Relaxed point defects in ScGa3N4 (Cm)

Each is one defect in a periodic cell, named by the atoms that it adds and removes. Nearby atoms may have rearranged, and its site needn't be the most stable one. Unless it was free, the lattice is the bulk crystal's, which may come from another functional.

One interstitial Cu atom (CuGa27N36Sc9, charge +1), relaxed in r2SCAN:
73
Lattice="0 -9.7899 0 9.2355 0 4.9782 -8.6454 -4.8949 4.9918" pbc="T T T"
N 0.125 -8.148 1.178
N 0.124 -4.913 1.18
N 0.126 -1.635 1.203
Ga 1.955 -8.201 2.068
Ga 1.952 -4.85 2.067
Ga 1.854 -1.63 2.075
Cu 0.176 -6.533 2.287
Ga -1.347 -1.632 2.443
Ga -1.456 -8.256 2.454
Ga -1.454 -4.801 2.454
N -1.21 -9.813 3.531
N 4.744 -8.16 3.511
N 4.744 -4.897 3.51
N -1.21 -3.242 3.529
N 4.761 -1.633 3.526
N -1.263 -6.527 3.601
N 1.441 -11.417 3.988
N -4.508 -9.785 3.994
N 7.407 -9.783 4.004
N 1.455 -8.154 4
N -4.527 -6.526 3.995
N 1.454 -4.892 4.001
N -4.509 -3.265 3.994
N 7.408 -3.266 4.004
Ga -5.466 -11.42 4.499
Ga 0.484 -9.788 4.508
Ga -5.477 -8.161 4.503
Ga 6.43 -8.161 4.491
Ga -5.476 -4.891 4.501
Ga 6.429 -4.888 4.491
Ga 0.484 -3.258 4.507
Ga 6.445 -1.63 4.513
Ga 0.517 -6.523 4.658
Sc -2.683 -9.79 4.994
Sc -8.632 -8.16 4.988
Sc 3.297 -8.161 4.987
Sc -2.716 -6.53 5.025
Sc -8.633 -4.899 4.987
Sc 3.296 -4.899 4.986
Sc -2.683 -3.268 4.993
Sc 3.279 -1.634 4.969
N -2.556 -11.425 6.181
N 3.399 -9.795 6.174
N -2.554 -8.169 6.211
N 3.381 -6.53 6.195
N -2.553 -4.891 6.211
N 3.398 -3.265 6.173
N -5.755 -11.42 6.484
N 0.169 -9.785 6.486
N 6.089 -8.16 6.472
N -5.773 -8.133 6.489
N -5.771 -4.918 6.488
N 6.089 -4.891 6.472
N 0.169 -3.266 6.486
N 6.127 -1.632 6.491
N 0.169 -6.526 6.56
Ga -0.828 -11.42 7.027
Ga 5.112 -9.806 7.054
Ga -0.83 -8.169 7.082
Ga 5.109 -6.525 7.064
Ga -0.829 -4.883 7.081
Ga 5.11 -3.247 7.053
Ga -4.002 -11.424 7.438
Ga 1.939 -9.782 7.413
Ga 1.939 -3.275 7.413
Ga -4.016 -8.152 7.451
Ga 1.944 -6.529 7.47
Ga -4.015 -4.905 7.45
N 2.106 -11.423 8.457
N 2.068 -8.171 8.512
N 2.068 -4.887 8.511
N -1.279 -11.419 8.943
Sc 0.582 -11.424 9.798

One interstitial Cu atom (CuGa27N36Sc9, charge +3), loosely relaxed in r2SCAN:
73
Lattice="0 -9.7899 0 9.2355 0 4.9782 -8.6454 -4.8949 4.9918" pbc="T T T"
Sc 0.009 -3.394 0.06
N 0.146 -8.175 1.181
N 0.097 -1.712 1.18
N 0.118 -5.155 1.337
Ga 2.075 -8.292 1.917
Ga 2.007 -4.828 2.111
Ga 1.829 -1.653 2.053
Ga -1.486 -8.261 2.407
Ga -1.4 -1.641 2.414
Cu 0.472 -6.686 2.469
Ga -1.504 -4.822 2.469
N -1.273 -9.809 3.488
N 4.673 -8.174 3.499
N -1.186 -6.502 3.517
N 4.713 -4.889 3.492
N -1.234 -3.243 3.51
N 4.758 -1.649 3.523
N 1.269 -7.994 3.806
N -4.539 -13.04 3.987
N 1.42 -11.353 3.959
N -4.553 -9.776 3.954
N 7.382 -9.762 4.011
N -4.516 -6.539 3.962
N 1.457 -4.834 4.023
N 7.429 -3.283 4.025
Ga -5.502 -11.402 4.449
Ga -5.466 -4.906 4.446
Ga 0.394 -9.766 4.452
Ga -5.496 -8.155 4.478
Ga 6.371 -8.16 4.478
Ga 6.398 -4.886 4.481
Ga 0.455 -3.195 4.501
Ga 6.439 -1.64 4.509
Ga 0.482 -6.355 4.786
Sc 3.169 -8.126 4.913
Sc -2.711 -13.044 4.983
Sc 3.264 -11.398 4.957
Sc -2.737 -9.782 4.971
Sc -2.696 -6.526 4.988
Sc 3.315 -4.871 5.016
N 3.348 -9.729 6.127
N -2.587 -11.409 6.167
N -2.567 -8.147 6.185
N 3.325 -6.553 6.175
N -2.563 -4.9 6.182
N 3.369 -3.228 6.179
N 0.149 -9.743 6.434
N 6.073 -8.144 6.448
N -5.739 -4.999 6.438
N 0.141 -13.029 6.473
N -5.782 -11.428 6.465
N -5.792 -8.14 6.468
N 6.052 -4.886 6.46
N 6.086 -1.617 6.468
N 0.13 -6.501 6.619
Ga -0.853 -11.393 7.004
Ga 5.073 -9.783 7.012
Ga 5.074 -6.538 7.026
Ga 5.087 -3.225 7.047
Ga -0.858 -8.164 7.092
Ga -0.863 -4.839 7.098
Ga -4.006 -11.422 7.439
Ga 1.904 -9.761 7.39
Ga -4.022 -8.142 7.433
Ga -3.999 -4.943 7.441
Ga 1.907 -3.26 7.402
Ga 1.919 -6.534 7.498
N 2.042 -11.396 8.454
N 2.012 -8.171 8.543
N 2.051 -4.875 8.508
N -1.319 -11.415 8.922
Sc 0.521 -11.512 9.787
Sc 0.584 -4.962 9.948

One interstitial Cu atom (CuGa27N36Sc9, charge -1), loosely relaxed in r2SCAN:
73
Lattice="0 -9.7899 0 9.2355 0 4.9782 -8.6454 -4.8949 4.9918" pbc="T T T"
Sc 0.184 -6.533 0.102
N -0.07 -8.289 1.189
N -0.067 -4.779 1.19
N 0.134 -1.638 1.261
Ga 1.678 -8.336 1.959
Ga 1.682 -4.727 1.961
Ga 1.875 -1.635 2.105
Ga -1.403 -8.196 2.532
Ga -1.4 -4.866 2.532
Ga -1.369 -1.634 2.472
Ga 4.842 -6.527 2.806
Cu 2.632 -6.533 2.999
N -1.211 -6.531 3.544
N 4.742 -1.635 3.518
N -1.261 -9.828 3.593
N -1.261 -3.232 3.59
N 4.994 -8.316 3.663
N 4.997 -4.745 3.663
N -4.528 -13.037 4.003
N 1.442 -11.42 4.016
N -4.529 -9.805 4.004
N 1.404 -8.194 3.958
N -4.513 -6.526 4.019
N 1.401 -4.855 3.959
N 7.502 -6.526 4.07
Ga -5.563 -11.422 4.412
Ga 0.45 -9.809 4.529
Ga -5.47 -8.161 4.504
Ga 0.462 -6.525 4.52
Ga -5.469 -4.892 4.504
Ga 0.449 -3.242 4.528
Ga 6.426 -1.63 4.504
Ga 6.62 -8.2 4.623
Ga 6.621 -4.853 4.623
Sc 3.362 -8.101 4.902
Sc 3.361 -4.954 4.902
Sc 3.285 -11.423 4.997
Sc -2.685 -6.531 4.99
Sc -2.722 -13.022 5.057
Sc -2.724 -9.83 5.059
N -6.49 -11.428 6.092
N 3.392 -9.766 6.16
N -2.556 -8.155 6.19
N 3.436 -6.528 6.217
N -2.555 -4.908 6.19
N 3.393 -3.29 6.16
N -2.568 -11.428 6.318
N 0.144 -9.778 6.49
N -5.774 -8.144 6.497
N 0.188 -6.528 6.484
N -5.774 -4.914 6.498
N 0.146 -3.276 6.492
N 6.112 -1.63 6.485
N 6.124 -8.163 6.558
N 6.127 -4.889 6.559
Ga -0.791 -11.424 7.142
Ga 5.103 -9.783 7.052
Ga -0.824 -8.149 7.058
Ga 5.14 -6.525 7.079
Ga -0.821 -4.905 7.058
Ga 5.104 -3.269 7.053
Ga 1.921 -9.773 7.383
Ga 1.963 -6.529 7.419
Ga 1.922 -3.284 7.383
Ga -3.987 -8.169 7.479
Ga -3.986 -4.892 7.478
N 2.004 -11.423 8.364
N 2.089 -8.163 8.495
N 2.089 -4.893 8.495
N -1.182 -8.087 8.972
N -1.181 -4.963 8.971
Sc 0.605 -8.099 9.937
Sc 0.605 -4.967 9.934

One interstitial Cu atom (CuGa27N36Sc9, atomic moments summing to 0.7 μB), relaxed in r2SCAN:
73
Lattice="0 -9.7899 0 9.2355 0 4.9782 -8.6454 -4.8949 4.9918" pbc="T T T"
Sc 0.181 -6.531 0.103
N -0.045 -8.271 1.192
N -0.044 -4.794 1.192
N 0.132 -1.637 1.24
Ga 1.694 -8.336 1.963
Ga 1.695 -4.722 1.965
Ga 1.866 -1.634 2.092
Ga -1.404 -8.187 2.512
Ga -1.403 -4.875 2.513
Ga -1.351 -1.635 2.469
Ga 4.905 -6.528 2.736
Cu 2.646 -6.53 3.044
N -1.219 -6.531 3.539
N 4.735 -1.635 3.523
N -1.237 -9.814 3.576
N 4.914 -8.264 3.622
N 4.913 -4.796 3.623
N -1.238 -3.246 3.575
N -4.519 -13.044 4.005
N 1.441 -11.42 4.006
N -4.519 -9.799 4.005
N 1.439 -8.168 3.967
N -4.516 -6.527 4.016
N 1.436 -4.883 3.968
N 7.495 -6.527 4.055
Ga -5.532 -11.422 4.415
Ga 0.464 -9.801 4.525
Ga -5.475 -8.161 4.503
Ga 0.443 -6.526 4.533
Ga -5.474 -4.894 4.502
Ga 0.463 -3.25 4.526
Ga 6.418 -1.631 4.509
Ga 6.578 -8.185 4.6
Ga 6.577 -4.869 4.6
Sc -2.704 -13.034 5.034
Sc 3.278 -11.423 4.995
Sc -2.705 -9.817 5.035
Sc 3.345 -8.139 4.979
Sc -2.691 -6.531 4.995
Sc 3.343 -4.917 4.98
N -6.377 -11.424 6.146
N 3.403 -9.787 6.185
N -2.566 -8.16 6.194
N 3.416 -6.529 6.225
N -2.565 -4.903 6.194
N 3.404 -3.27 6.185
N -2.53 -11.427 6.278
N 0.159 -9.772 6.488
N 6.113 -8.161 6.536
N -5.78 -8.14 6.493
N 0.171 -6.527 6.495
N -5.779 -4.917 6.493
N 6.115 -4.893 6.537
N 0.161 -3.281 6.491
N 6.126 -1.632 6.492
Ga -0.758 -11.422 7.124
Ga 5.124 -9.795 7.064
Ga -0.836 -8.154 7.06
Ga 5.134 -6.527 7.082
Ga -0.833 -4.899 7.06
Ga 5.125 -3.26 7.064
Ga 1.923 -9.776 7.404
Ga 1.941 -6.53 7.435
Ga 1.924 -3.282 7.406
Ga -4.008 -8.161 7.465
Ga -4.007 -4.898 7.464
N 2.019 -11.423 8.398
N 2.077 -8.165 8.503
N 2.078 -4.894 8.503
N -1.222 -8.111 8.972
N -1.221 -4.942 8.972
Sc 0.582 -8.109 9.933
Sc 0.583 -4.955 9.931

One interstitial Cu atom (CuGa27N36Sc9, charge +2, atomic moments summing to 0.9 μB), relaxed in r2SCAN:
73
Lattice="0 -9.7899 0 9.2355 0 4.9782 -8.6454 -4.8949 4.9918" pbc="T T T"
Sc 0.012 -6.606 0.056
N 0.115 -4.937 1.201
N 0.144 -1.64 1.175
N 0.122 -8.318 1.298
Ga 2.045 -1.73 1.977
Ga 1.983 -8.085 2.11
Ga 1.847 -4.896 2.072
Cu 0.413 -9.917 2.437
Ga -1.372 -4.888 2.438
Ga -1.462 -1.717 2.432
Ga -1.473 -8.074 2.479
N 4.729 -8.143 3.511
N -1.22 -6.493 3.53
N 4.765 -4.895 3.535
N -1.239 -3.269 3.514
N 4.707 -1.63 3.513
N -1.216 -9.755 3.555
N 1.35 -11.298 3.886
N -4.528 -13.028 3.981
N -4.519 -9.785 3.983
N 1.459 -8.101 4.035
N -4.521 -6.504 4.001
N 7.425 -6.527 4.03
N 1.436 -4.835 3.982
N 7.39 -3.231 4.016
Ga -5.485 -11.408 4.5
Ga -5.462 -8.149 4.476
Ga 6.413 -8.138 4.498
Ga 0.471 -6.464 4.516
Ga -5.483 -4.865 4.482
Ga 6.446 -4.887 4.523
Ga 0.443 -3.222 4.48
Ga 6.399 -1.618 4.495
Ga 0.493 -9.665 4.755
Sc 3.218 -11.386 4.947
Sc -2.705 -13.036 4.989
Sc -2.703 -9.778 5.006
Sc 3.311 -8.13 5.018
Sc -2.694 -6.508 4.997
Sc 3.276 -4.866 4.974
N -2.556 -11.405 6.204
N 3.351 -9.795 6.195
N -2.55 -8.148 6.199
N 3.388 -6.489 6.19
N -2.566 -4.875 6.184
N 3.37 -3.211 6.156
N 0.162 -13.009 6.464
N -5.779 -11.391 6.489
N 6.087 -11.401 6.469
N -5.737 -8.225 6.466
N 6.072 -8.138 6.477
N 0.158 -6.499 6.491
N -5.764 -4.884 6.481
N 6.109 -4.87 6.488
N 0.15 -9.761 6.613
Ga 5.094 -9.784 7.048
Ga -0.834 -4.861 7.026
Ga 5.092 -3.25 7.04
Ga -0.843 -11.418 7.1
Ga -0.845 -8.105 7.102
Ga 5.105 -6.483 7.062
Ga 1.919 -13.02 7.412
Ga -4.014 -11.399 7.449
Ga 1.924 -6.512 7.42
Ga -4.002 -4.883 7.446
Ga 1.934 -9.782 7.501
Ga -3.992 -8.18 7.456
N 2.036 -11.423 8.546
N 2.066 -8.128 8.519
N 2.069 -4.865 8.47
N -1.296 -14.666 8.943
Sc 0.549 -4.94 9.814
Sc 0.592 -8.198 9.957
